Relaxed structures: Fm-3m CoSi2(110) on F-43m TiPtGe(110)

4 cells of CoSi2(110) on 3 of TiPtGe(110), with [1-10] along [1-1-2]; the film is strained by −3.1% and −3.1% in the plane and +2.4% along its normal. The learned potential PET-MAD placed the film on the substrate, for up to three pairs of terminations. DFT then relaxed up to 6 Å on each side of the interface, with the rest of the substrate held and the rest of the film rigid, and the same atoms of each slab alone.

The interface (28 Co, 33 Ge, 33 Pt, 56 Si and 33 Ti atoms), relaxed in r2SCAN+rVV10:
183
Lattice="4.1981 5.937 0 -8.3962 5.937 0 0 0 48" pbc="T T F"
Ge -4.197 2.986 6.684
Ge 0.001 2.986 6.684
Ge -4.197 8.923 6.684
Pt -2.098 4.435 6.849
Pt 2.1 4.435 6.849
Ti -4.196 5.911 6.777
Ti 0.002 5.911 6.777
Pt -2.098 10.372 6.849
Ti -4.196 11.848 6.777
Pt -0.002 1.472 8.841
Ti -2.098 2.956 8.806
Ge -6.296 5.959 8.845
Ge -2.098 5.959 8.845
Ge 2.1 5.959 8.845
Pt -4.2 7.409 8.841
Pt -0.002 7.409 8.841
Ti -6.296 8.893 8.806
Ti -2.098 8.893 8.806
Ti 0.001 0.004 10.925
Ge -4.198 2.973 10.925
Ge 0 2.973 10.925
Pt -6.299 4.459 10.91
Pt -2.101 4.459 10.91
Pt 2.098 4.459 10.91
Ti -4.197 5.941 10.925
Ti 0.001 5.941 10.925
Ge -4.198 8.91 10.925
Pt 0 1.484 13.009
Ti -2.099 2.969 13.009
Ti 2.099 2.969 13.009
Ge -6.297 5.937 13.009
Ge -2.099 5.937 13.009
Ge 2.099 5.937 13.009
Pt -4.198 7.421 13.009
Pt 0 7.421 13.009
Ti -2.099 8.905 13.009
Ti 0 0 15.108
Ge -4.198 2.969 15.108
Ge 0 2.969 15.108
Pt -6.297 4.453 15.108
Pt -2.099 4.453 15.108
Pt 2.099 4.453 15.108
Ti -4.198 5.937 15.108
Ti 0 5.937 15.108
Ge -4.198 8.905 15.108
Pt 0 1.484 17.207
Ti -2.099 2.969 17.207
Ti 2.099 2.969 17.207
Ge -6.297 5.937 17.207
Ge -2.099 5.937 17.207
Ge 2.099 5.937 17.207
Pt -4.198 7.421 17.207
Pt 0 7.421 17.207
Ti -2.099 8.905 17.207
Ti 0 0 19.306
Ge -4.198 2.969 19.306
Ge 0 2.969 19.306
Pt -6.297 4.453 19.306
Pt -2.099 4.453 19.306
Pt 2.099 4.453 19.306
Ti -4.198 5.937 19.306
Ti 0 5.937 19.306
Ge -4.198 8.905 19.306
Pt 0 1.484 21.405
Ti -2.099 2.969 21.405
Ti 2.099 2.969 21.405
Ge -6.297 5.937 21.405
Ge -2.099 5.937 21.405
Ge 2.099 5.937 21.405
Pt -4.198 7.421 21.405
Pt 0 7.421 21.405
Ti -2.099 8.905 21.405
Ge -4.188 2.977 23.481
Ge 0.002 2.976 23.481
Pt 2.105 4.446 23.514
Pt -6.288 4.455 23.513
Pt -2.095 4.458 23.503
Ti -4.194 5.941 23.506
Ti 0.008 5.926 23.49
Ge -4.189 8.916 23.485
Ti -4.194 11.864 23.497
Pt -0.001 1.484 25.54
Pt 0.03 7.407 25.537
Ti -2.085 2.971 25.591
Ge -6.282 5.926 25.639
Ge -2.091 5.94 25.604
Ge 2.122 5.889 25.649
Pt -4.184 7.438 25.555
Ti -6.295 8.872 25.593
Ti -2.07 8.92 25.599
Ge -4.178 2.959 27.548
Ge -0.059 2.984 27.614
Ge -4.078 8.947 27.593
Pt -2.095 4.467 27.684
Ti -0.001 5.959 27.686
Ti 0.008 0.132 27.751
Pt 2.099 4.362 27.75
Pt -6.21 4.501 27.764
Ti -4.143 6.055 27.77
Co 1.1 2.588 29.638
Co -0.952 8.493 29.651
Si -3.014 3.417 29.824
Si -3.155 7.872 29.762
Si -0.996 1.843 29.872
Co 3.14 5.589 29.862
Co -3.115 5.654 29.868
Si -7.194 6.242 29.904
Si -5.232 9.284 29.938
Si -5.166 4.803 29.983
Si 1.029 4.88 29.968
Si -0.985 6.277 29.984
Co -2.038 2.608 31.682
Si 0.105 3.298 31.706
Si -6.272 7.807 31.721
Si 0.024 7.82 31.723
Co -4.132 8.566 31.7
Si -1.996 9.231 31.718
Si -2.089 4.858 31.801
Co -6.24 5.556 31.778
Co 0.041 5.551 31.848
Si -4.109 6.323 31.798
Si 2.164 6.299 31.818
Si -4.184 10.818 31.782
Co 1.115 2.6 33.639
Co -0.98 8.544 33.647
Si -1.014 1.897 33.663
Si -3.058 3.331 33.663
Si -5.216 4.845 33.69
Si 1.103 4.835 33.718
Co -3.095 5.582 33.692
Co 3.211 5.589 33.689
Si -7.255 6.296 33.693
Si -0.981 6.317 33.717
Si -3.113 7.834 33.667
Si -5.15 9.272 33.662
Co -2.035 2.614 35.595
Si 0.092 3.336 35.595
Si -2.062 4.859 35.595
Co -6.233 5.582 35.595
Co 0.064 5.582 35.595
Si -4.106 6.304 35.595
Si 2.191 6.304 35.595
Si -6.26 7.827 35.595
Si 0.037 7.827 35.595
Co -4.134 8.551 35.595
Si -2.007 9.273 35.595
Si -4.161 10.796 35.595
Si -1.007 1.885 37.48
Co 1.112 2.611 37.536
Si -3.063 3.338 37.478
Si -5.205 4.854 37.48
Si 1.092 4.854 37.48
Co -3.086 5.579 37.536
Co 3.211 5.579 37.536
Si -7.261 6.306 37.478
Si -0.964 6.306 37.478
Si -3.106 7.822 37.48
Co -0.987 8.548 37.536
Si -5.162 9.275 37.478
Co -2.037 2.615 39.352
Co -6.235 5.584 39.352
Co 0.062 5.584 39.352
Co -4.136 8.552 39.352
Si 0.097 3.334 39.46
Si -2.068 4.865 39.46
Si -4.101 6.303 39.46
Si 2.196 6.303 39.46
Si -6.266 7.833 39.46
Si 0.031 7.833 39.46
Si -2.002 9.271 39.46
Si -4.167 10.802 39.46
Si -1.034 1.907 41.305
Si -3.035 3.32 41.305
Si -5.232 4.876 41.305
Si 1.065 4.876 41.305
Si -7.234 6.289 41.305
Si -0.937 6.289 41.305
Si -3.133 7.844 41.305
Si -5.135 9.257 41.305
Co 1.113 2.614 41.353
Co -3.085 5.582 41.353
Co 3.212 5.582 41.353
Co -0.986 8.55 41.353

The strained slab of Fm-3m CoSi2(110) alone (28 Co and 56 Si atoms), relaxed in r2SCAN+rVV10:
84
Lattice="4.1981 5.937 0 -8.3962 5.937 0 0 0 25.6" pbc="T T F"
Co 1.131 2.604 6.972
Co -3.067 5.572 6.972
Co 3.231 5.572 6.972
Co -0.968 8.541 6.972
Si -1.028 1.905 7.069
Si -3.005 3.303 7.069
Si -5.227 4.873 7.069
Si 1.07 4.873 7.069
Si -7.204 6.271 7.069
Si -0.906 6.271 7.069
Si -3.127 7.842 7.069
Si -5.105 9.239 7.069
Si 0.122 3.317 8.917
Si -2.057 4.858 8.916
Si -4.076 6.286 8.917
Si 2.221 6.286 8.917
Si -6.255 7.827 8.916
Si 0.042 7.827 8.916
Si -1.977 9.254 8.917
Si -4.156 10.795 8.916
Co -2.017 2.604 9.004
Co -6.215 5.572 9.004
Co 0.082 5.572 9.004
Co -4.116 8.54 9.004
Si -0.995 1.881 10.892
Co 1.132 2.603 10.858
Si -3.039 3.326 10.892
Si -5.193 4.849 10.892
Si 1.104 4.85 10.892
Co -3.066 5.572 10.858
Co 3.231 5.572 10.858
Si -7.237 6.295 10.892
Si -0.94 6.295 10.893
Si -3.094 7.818 10.892
Co -0.967 8.54 10.858
Si -5.138 9.263 10.892
Co -2.017 2.604 12.799
Si 0.11 3.326 12.799
Si -2.044 4.849 12.799
Co -6.215 5.572 12.799
Co 0.082 5.572 12.799
Si -4.088 6.294 12.799
Si 2.209 6.294 12.799
Si -6.242 7.817 12.799
Si 0.055 7.818 12.799
Co -4.116 8.541 12.799
Si -1.99 9.263 12.799
Si -4.143 10.786 12.799
Si -0.989 1.876 14.684
Co 1.13 2.601 14.74
Si -3.045 3.328 14.683
Si -5.187 4.844 14.684
Si 1.11 4.844 14.684
Co -3.068 5.569 14.74
Co 3.229 5.57 14.74
Si -7.243 6.296 14.683
Si -0.946 6.297 14.683
Si -3.088 7.813 14.684
Co -0.969 8.538 14.74
Si -5.144 9.265 14.683
Co -2.019 2.605 16.556
Co -6.217 5.574 16.556
Co 0.08 5.574 16.556
Co -4.118 8.542 16.556
Si 0.115 3.324 16.665
Si -2.05 4.855 16.665
Si -4.083 6.293 16.665
Si 2.214 6.293 16.665
Si -6.248 7.823 16.665
Si 0.049 7.823 16.665
Si -1.984 9.261 16.665
Si -4.149 10.792 16.665
Si -1.017 1.898 18.509
Si -3.018 3.31 18.509
Si -5.215 4.866 18.509
Si 1.082 4.866 18.509
Si -7.216 6.279 18.509
Si -0.919 6.279 18.509
Si -3.116 7.835 18.509
Si -5.117 9.247 18.509
Co 1.131 2.604 18.557
Co -3.067 5.572 18.557
Co 3.23 5.572 18.557
Co -0.968 8.541 18.557
